Relaxed structures from a DFT study of interstitial H at the P core of the 90° Shockley partial in InP (F-43m)

They can include metastable forms and reference structures, such as a clean host or a free molecule. Learned potentials proposed many of the starting structures, and made any amorphous part.

The defect in the dipole's cell (HIn288P288, charge +1, net moment 2 μB), relaxed in r2SCAN:
577
Lattice="20.4103 -20.5032 0.021 22.9027 20.5032 -0.0398 0 0 16.707" pbc="T T T"
P 16.284 -14.1 0.019
In 18.698 -13.245 0.014
P 11.421 -10.691 0.026
P 18.675 -10.683 0.007
In 30.655 -6.49 0.007
In 8.952 -6.406 0.017
P 37.66 -3.869 0.044
P 8.862 -3.842 0.016
In 3.969 -3 0.006
P 3.588 -0.45 0.03
P 19.317 -0.449 -0.008
In 8.18 0.435 0.043
P 36.881 2.936 0.01
In 39.288 3.837 -0.008
In 17.389 3.912 -0.01
P 31.894 6.322 0.026
P 24.598 6.411 -0.016
P 17.443 6.451 -0.003
In 27.023 7.248 -0.011
In 34.317 7.221 0.005
In 19.837 7.293 -0.014
P 19.84 9.842 -0.005
P 27.054 9.811 -0.011
In 15.047 10.655 0.02
In 22.238 10.695 -0.015
In 29.475 10.656 0.004
P 29.442 13.225 -0.015
P 22.184 13.251 -0.015
In 17.372 14.088 0.009
In 24.588 14.096 -0.022
P 24.464 16.655 -0.034
In 19.619 17.516 -0.014
In 37.241 0.363 0.083
In 31.894 3.73 0.083
P 14.998 13.197 0.067
In 33.092 -3.206 0.175
In 14.55 0.599 0.195
P 33.035 -0.664 0.315
In 12.049 0.635 1.432
P 12.745 -3.725 1.946
In 12.669 -6.317 2.038
P 29.962 -0.488 2.043
P 22.92 -0.431 2.048
In 25.371 0.438 1.98
P 25.708 2.983 2.049
P 11.44 3.064 2.006
In 6.758 3.899 2.033
In 13.804 3.972 2.039
In 9.07 7.303 2.031
P 22.894 20.056 2.041
P 17.638 -17.516 2.106
In 20.038 -16.656 2.102
P 19.92 -14.1 2.097
P 27.095 -14.064 2.072
In 15.032 -13.278 2.109
In 22.319 -13.243 2.09
P 15.038 -10.694 2.098
P 22.285 -10.689 2.087
P 29.456 -10.668 2.071
In 31.87 -9.879 2.079
In 10.217 -9.795 2.116
In 17.463 -9.831 2.097
In 24.681 -9.825 2.084
P 17.513 -7.262 2.098
P 24.709 -7.273 2.08
P 31.854 -7.349 2.075
P 10.234 -7.203 2.102
In 19.94 -6.409 2.089
In 27.108 -6.425 2.075
P 27.204 -3.872 2.064
P 5.223 -3.839 2.106
P 20.088 -3.847 2.091
In 7.643 -2.968 2.136
In 22.516 -2.973 2.071
In 29.598 -3.029 2.068
In 15.275 -2.948 2.061
In 36.526 -2.903 2.137
P 35.923 -0.451 2.084
P 15.849 -0.448 2.139
In 4.769 0.43 2.121
In 18.238 0.43 2.114
In 40.883 0.433 2.052
P 4.406 2.973 2.077
P 18.498 2.982 2.079
In 35.592 3.688 2.116
In 28.173 3.803 2.055
In 20.898 3.856 2.074
P 35.518 6.297 2.084
P 21.001 6.412 2.076
P 28.246 6.374 2.069
P 13.85 6.495 2.075
In 30.687 7.205 2.117
In 16.257 7.286 2.084
In 23.405 7.276 2.073
P 16.249 9.826 2.101
P 23.435 9.834 2.075
P 30.709 9.793 2.089
In 18.639 10.685 2.083
In 25.846 10.684 2.074
P 18.584 13.233 2.085
P 25.81 13.247 2.07
In 20.971 14.096 2.074
In 28.225 14.098 2.074
P 20.844 16.647 2.063
In 23.229 17.506 2.054
In 34.225 -6.464 2.191
P 7.232 -0.416 2.225
P 33.071 2.848 2.222
P 34.195 -3.926 2.316
In 32.38 0.377 2.564
P 12.182 -0.406 3.85
In 37.286 0.4 4.011
P 30.644 -4.067 4.129
In 11.603 -2.914 4.094
P 26.395 -0.442 4.136
P 39.737 -0.432 4.148
In 28.779 0.426 4.06
P 14.912 2.983 4.116
P 7.923 3.122 4.149
In 24.504 3.852 4.139
In 10.309 3.974 4.099
P 10.27 6.5 4.119
P 24.446 16.64 4.148
P 21.241 -17.522 4.192
In 23.628 -16.654 4.185
P 16.296 -14.096 4.19
P 23.514 -14.105 4.18
In 18.709 -13.244 4.184
In 25.901 -13.243 4.171
P 11.422 -10.698 4.198
P 18.682 -10.684 4.18
P 25.859 -10.697 4.17
In 28.252 -9.86 4.161
In 13.833 -9.786 4.176
In 21.092 -9.831 4.176
P 21.134 -7.273 4.173
P 28.248 -7.325 4.162
P 13.859 -7.195 4.155
In 30.662 -6.584 4.164
In 16.31 -6.379 4.184
In 23.539 -6.406 4.167
In 9.025 -6.289 4.192
P 23.671 -3.851 4.161
P 37.711 -3.877 4.185
P 16.424 -3.812 4.191
P 9.055 -3.675 4.192
In 3.943 -3.011 4.185
In 18.893 -2.973 4.174
In 26.078 -2.99 4.151
P 3.565 -0.462 4.171
P 19.329 -0.438 4.229
In 1.151 0.431 4.163
In 14.64 0.424 4.196
In 21.765 0.437 4.163
P 29.355 2.938 4.173
P 22.08 2.986 4.155
P 36.907 2.956 4.189
In 17.314 3.841 4.157
In 39.313 3.846 4.155
P 31.887 6.319 4.228
P 17.407 6.396 4.17
P 24.613 6.414 4.153
In 34.316 7.213 4.168
In 12.67 7.313 4.163
In 19.806 7.259 4.163
In 27.036 7.267 4.15
P 12.651 9.843 4.164
P 19.826 9.813 4.166
P 27.077 9.837 4.157
In 15.056 10.651 4.191
In 22.224 10.678 4.164
In 29.502 10.702 4.167
P 15.026 13.187 4.227
P 22.175 13.234 4.161
P 29.504 13.288 4.156
In 17.397 14.083 4.176
In 24.576 14.084 4.157
In 19.658 17.525 4.157
In 8.271 0.616 4.322
In 31.871 3.729 4.3
In 32.94 -3.119 4.402
P 32.277 -0.638 5.066
In 10.963 0.63 5.798
P 30.198 -0.634 5.916
P 27.199 -3.891 6.243
In 29.601 -3.124 6.206
P 36.223 -0.473 6.159
In 40.911 0.445 6.222
In 25.305 0.463 6.24
P 18.477 2.977 6.247
P 25.679 3.002 6.242
P 11.434 3.087 6.192
In 20.889 3.844 6.238
In 13.853 3.883 6.228
In 28.126 3.855 6.224
P 13.841 6.429 6.235
P 20.997 6.404 6.248
In 9.073 7.301 6.217
In 23.405 7.265 6.24
P 23.433 9.825 6.249
In 25.846 10.672 6.246
P 25.805 13.235 6.243
In 28.219 14.083 6.239
P 20.855 16.644 6.246
In 23.239 17.511 6.242
P 22.928 20.067 6.232
P 17.633 -17.511 6.291
In 20.039 -16.654 6.284
P 19.918 -14.098 6.277
P 27.097 -14.06 6.269
In 15.078 -13.23 6.275
In 22.319 -13.244 6.271
P 15.054 -10.66 6.263
P 22.284 -10.688 6.267
P 29.458 -10.664 6.251
In 31.863 -9.856 6.275
In 10.218 -9.795 6.282
In 17.479 -9.821 6.267
In 24.682 -9.826 6.257
P 17.525 -7.259 6.259
P 24.71 -7.274 6.256
P 31.854 -7.322 6.277
P 10.231 -7.202 6.28
In 34.247 -6.5 6.336
In 19.948 -6.408 6.26
In 27.113 -6.441 6.253
In 12.666 -6.322 6.263
P 5.213 -3.858 6.264
P 20.09 -3.851 6.254
P 12.733 -3.726 6.261
In 7.629 -2.98 6.259
In 22.514 -2.979 6.25
In 36.535 -3.02 6.265
In 15.241 -2.923 6.296
P 7.07 -0.458 6.298
P 22.9 -0.437 6.26
In 4.67 0.437 6.264
In 18.089 0.436 6.296
P 4.403 2.985 6.253
In 35.674 3.831 6.281
In 6.763 3.902 6.268
P 28.229 6.413 6.25
P 35.566 6.395 6.262
In 30.669 7.241 6.287
In 16.24 7.267 6.258
P 16.244 9.811 6.275
P 30.702 9.819 6.262
In 18.639 10.665 6.255
P 18.593 13.213 6.254
In 20.977 14.091 6.253
P 34.207 -3.959 6.419
P 15.611 -0.378 6.401
P 33.246 2.923 6.4
In 33.909 0.444 6.746
P 10.538 -0.475 8.066
In 29.102 0.438 8.13
P 26.61 -0.429 8.232
In 37.384 0.393 8.226
In 25.904 -13.2 8.348
P 25.882 -10.655 8.346
In 28.282 -9.809 8.338
P 28.307 -7.26 8.341
P 13.888 -7.233 8.332
In 23.545 -6.399 8.344
P 30.792 -3.865 8.332
P 16.469 -3.845 8.344
P 23.687 -3.839 8.336
In 11.281 -2.956 8.264
In 18.917 -2.988 8.347
In 26.095 -2.959 8.318
P 39.783 -0.452 8.321
P 19.307 -0.448 8.348
In 21.722 0.444 8.329
P 7.946 2.993 8.328
P 22.057 2.99 8.336
P 29.391 2.975 8.283
P 15.01 3.105 8.337
In 39.307 3.85 8.344
In 10.289 3.943 8.295
In 17.389 3.911 8.341
In 24.481 3.864 8.327
P 24.593 6.418 8.338
P 10.261 6.472 8.3
P 17.444 6.45 8.344
In 34.313 7.233 8.348
In 12.669 7.273 8.321
In 19.838 7.292 8.339
In 27.017 7.257 8.343
P 12.656 9.806 8.325
P 19.841 9.84 8.348
P 27.051 9.819 8.343
In 22.241 10.691 8.34
P 22.189 13.246 8.342
P 29.44 13.229 8.337
In 17.4 14.041 8.343
In 24.592 14.093 8.336
P 24.472 16.651 8.33
In 19.651 17.495 8.335
P 21.248 -17.523 8.372
In 23.633 -16.653 8.367
P 16.288 -14.093 8.371
P 23.525 -14.098 8.358
In 18.705 -13.24 8.366
P 11.419 -10.682 8.377
P 18.678 -10.678 8.36
In 13.841 -9.81 8.357
In 21.09 -9.824 8.354
P 21.135 -7.264 8.352
In 8.951 -6.403 8.37
In 16.329 -6.404 8.351
In 30.71 -6.426 8.355
P 37.702 -3.919 8.353
P 8.86 -3.839 8.37
In 3.976 -3.002 8.365
P 3.61 -0.45 8.397
In 1.174 0.43 8.374
In 8.178 0.436 8.397
P 36.899 2.932 8.365
In 31.88 3.766 8.422
P 31.887 6.348 8.374
In 15.052 10.644 8.365
In 29.472 10.662 8.352
P 15.013 13.186 8.409
In 14.551 0.598 8.549
In 33.202 -3.085 8.582
P 33.952 -0.618 9.204
In 12.049 0.633 9.784
P 35.994 -0.62 10.138
P 12.745 -3.723 10.3
P 29.997 -0.498 10.289
In 25.367 0.444 10.323
P 27.094 -14.064 10.427
In 22.322 -13.239 10.444
P 22.288 -10.685 10.439
P 29.452 -10.67 10.425
In 31.865 -9.892 10.429
In 17.462 -9.832 10.449
In 24.685 -9.82 10.435
P 31.847 -7.362 10.426
P 24.718 -7.268 10.43
In 19.94 -6.409 10.441
In 27.118 -6.418 10.422
In 12.669 -6.315 10.392
P 27.216 -3.863 10.405
P 20.087 -3.847 10.443
In 22.514 -2.97 10.42
In 29.616 -3.042 10.406
In 15.275 -2.946 10.416
P 22.918 -0.428 10.398
In 40.882 0.445 10.424
P 4.409 2.974 10.435
P 18.497 2.985 10.434
P 25.701 2.989 10.399
P 11.44 3.063 10.358
In 35.552 3.703 10.436
In 28.163 3.813 10.401
In 6.76 3.9 10.388
In 20.896 3.86 10.432
In 13.804 3.969 10.392
P 35.511 6.305 10.427
P 20.999 6.416 10.434
P 28.242 6.383 10.421
P 13.851 6.492 10.427
In 9.068 7.301 10.384
In 16.26 7.278 10.434
In 23.404 7.277 10.432
P 16.252 9.816 10.449
P 23.434 9.835 10.434
P 30.705 9.808 10.44
In 18.642 10.677 10.44
In 25.846 10.684 10.433
P 18.587 13.226 10.447
P 25.811 13.247 10.43
In 20.975 14.088 10.433
In 28.226 14.097 10.432
P 20.848 16.642 10.427
In 23.233 17.505 10.415
P 22.888 20.056 10.407
P 17.645 -17.51 10.462
In 20.049 -16.65 10.459
P 19.922 -14.097 10.451
In 15.031 -13.277 10.458
P 15.036 -10.693 10.45
In 10.217 -9.789 10.469
P 17.513 -7.262 10.451
P 10.233 -7.198 10.456
In 34.231 -6.543 10.545
P 5.226 -3.841 10.466
In 36.522 -3.13 10.456
In 7.646 -2.969 10.493
P 15.848 -0.446 10.495
In 4.778 0.431 10.489
In 18.236 0.432 10.472
In 30.677 7.225 10.465
P 7.24 -0.416 10.584
P 33.031 2.877 10.561
P 34.174 -4.012 10.702
In 32.31 0.408 10.878
P 12.183 -0.406 12.204
In 28.812 0.419 12.348
In 11.604 -2.913 12.449
P 39.595 -0.438 12.436
In 37.112 0.417 12.413
P 21.241 -17.524 12.549
In 23.628 -16.655 12.541
P 16.281 -14.109 12.541
P 23.51 -14.106 12.534
In 18.698 -13.253 12.537
In 25.898 -13.246 12.525
P 11.423 -10.693 12.549
P 18.677 -10.692 12.532
P 25.854 -10.7 12.523
In 28.247 -9.865 12.515
In 13.834 -9.783 12.53
In 21.088 -9.835 12.528
P 21.133 -7.276 12.523
P 28.241 -7.33 12.513
P 13.861 -7.193 12.508
In 30.656 -6.6 12.519
In 16.311 -6.378 12.537
In 23.538 -6.407 12.515
In 9.026 -6.29 12.548
P 30.627 -4.083 12.476
P 23.673 -3.851 12.506
P 16.426 -3.811 12.544
P 9.057 -3.676 12.548
In 3.941 -3.012 12.544
In 18.895 -2.972 12.527
In 26.08 -2.989 12.492
P 3.554 -0.464 12.53
P 26.421 -0.441 12.462
In 1.137 0.428 12.532
In 21.771 0.437 12.519
P 29.354 2.938 12.509
P 14.912 2.984 12.471
P 22.081 2.986 12.51
P 36.861 2.965 12.511
P 7.924 3.12 12.504
In 17.314 3.842 12.513
In 39.297 3.831 12.499
In 24.505 3.851 12.496
In 10.31 3.971 12.452
P 17.406 6.397 12.527
P 24.614 6.413 12.509
P 10.268 6.496 12.471
In 34.314 7.219 12.52
In 12.669 7.305 12.515
In 19.804 7.263 12.522
In 27.038 7.263 12.51
P 12.648 9.834 12.515
P 19.823 9.818 12.531
P 27.079 9.834 12.514
In 15.061 10.618 12.546
In 22.222 10.679 12.523
In 29.502 10.701 12.526
P 22.171 13.235 12.525
P 29.506 13.287 12.513
In 17.394 14.063 12.542
In 24.574 14.084 12.516
P 24.443 16.641 12.51
In 19.638 17.522 12.504
P 37.695 -3.887 12.571
P 19.333 -0.437 12.585
In 14.64 0.425 12.552
In 31.851 3.774 12.639
P 31.878 6.35 12.575
P 15.033 13.148 12.586
In 8.277 0.614 12.68
In 32.92 -3.139 12.761
P 32.213 -0.651 13.294
P 30.171 -0.643 14.237
In 10.968 0.629 14.155
P 11.435 3.087 14.547
P 17.609 -17.518 14.635
In 20.021 -16.666 14.633
P 19.905 -14.109 14.63
P 27.092 -14.066 14.622
In 22.308 -13.253 14.624
In 15.078 -13.23 14.633
P 15.055 -10.66 14.615
P 22.275 -10.696 14.62
P 29.449 -10.676 14.604
In 31.856 -9.872 14.627
In 10.22 -9.799 14.639
In 17.479 -9.822 14.62
In 24.672 -9.834 14.61
P 17.526 -7.26 14.612
P 24.697 -7.282 14.607
P 31.836 -7.343 14.633
P 10.233 -7.206 14.634
In 19.95 -6.409 14.612
In 27.098 -6.449 14.602
In 12.668 -6.322 14.617
P 5.214 -3.86 14.619
P 20.095 -3.852 14.605
P 27.177 -3.898 14.59
P 12.735 -3.727 14.616
In 29.58 -3.141 14.554
In 7.63 -2.981 14.614
In 22.521 -2.981 14.6
P 36.17 -0.47 14.582
P 22.921 -0.44 14.607
In 4.67 0.434 14.617
In 40.79 0.427 14.56
In 25.334 0.454 14.581
P 4.402 2.982 14.607
P 18.478 2.977 14.603
P 25.686 2.995 14.594
In 20.89 3.843 14.594
In 28.136 3.835 14.58
In 35.656 3.839 14.642
In 6.763 3.898 14.621
In 13.854 3.884 14.583
P 13.84 6.43 14.591
P 20.998 6.403 14.604
P 28.235 6.397 14.606
P 35.566 6.401 14.611
In 9.069 7.292 14.569
In 16.24 7.265 14.618
In 23.406 7.263 14.597
P 16.242 9.808 14.641
P 23.434 9.823 14.605
P 30.703 9.815 14.621
In 18.632 10.677 14.618
In 25.847 10.669 14.602
P 18.578 13.229 14.634
P 25.806 13.232 14.598
In 20.964 14.102 14.609
In 28.22 14.081 14.595
P 20.83 16.659 14.601
In 23.217 17.518 14.593
P 22.845 20.068 14.567
In 34.235 -6.541 14.682
In 36.492 -3.023 14.65
In 15.243 -2.923 14.65
P 7.071 -0.46 14.652
In 18.092 0.436 14.651
P 33.228 2.96 14.711
In 30.671 7.237 14.654
P 34.185 -4.011 14.753
P 15.614 -0.377 14.756
In 33.832 0.473 14.902
P 10.539 -0.475 16.421
H 31.709 -0.646 16.511
In 29.099 0.415 16.544
In 11.281 -2.957 16.618
P 26.608 -0.443 16.595
P 29.4 2.956 16.644
In 10.29 3.944 16.649
P 21.235 -17.529 16.718
In 23.622 -16.662 16.717
P 23.514 -14.108 16.71
In 25.893 -13.216 16.701
P 25.862 -10.674 16.7
In 13.841 -9.814 16.712
In 21.087 -9.828 16.709
In 28.261 -9.842 16.692
P 21.131 -7.268 16.706
P 28.259 -7.301 16.695
P 13.889 -7.235 16.686
In 16.33 -6.405 16.704
In 23.54 -6.404 16.699
P 30.69 -3.954 16.689
P 16.473 -3.846 16.697
P 23.681 -3.844 16.691
In 18.922 -2.989 16.7
In 26.092 -2.972 16.679
P 39.697 -0.441 16.683
In 1.142 0.422 16.699
In 21.735 0.439 16.677
P 7.947 2.992 16.682
P 22.062 2.985 16.688
P 15.01 3.106 16.692
In 24.488 3.856 16.682
P 10.261 6.472 16.654
In 12.668 7.276 16.677
P 12.653 9.808 16.682
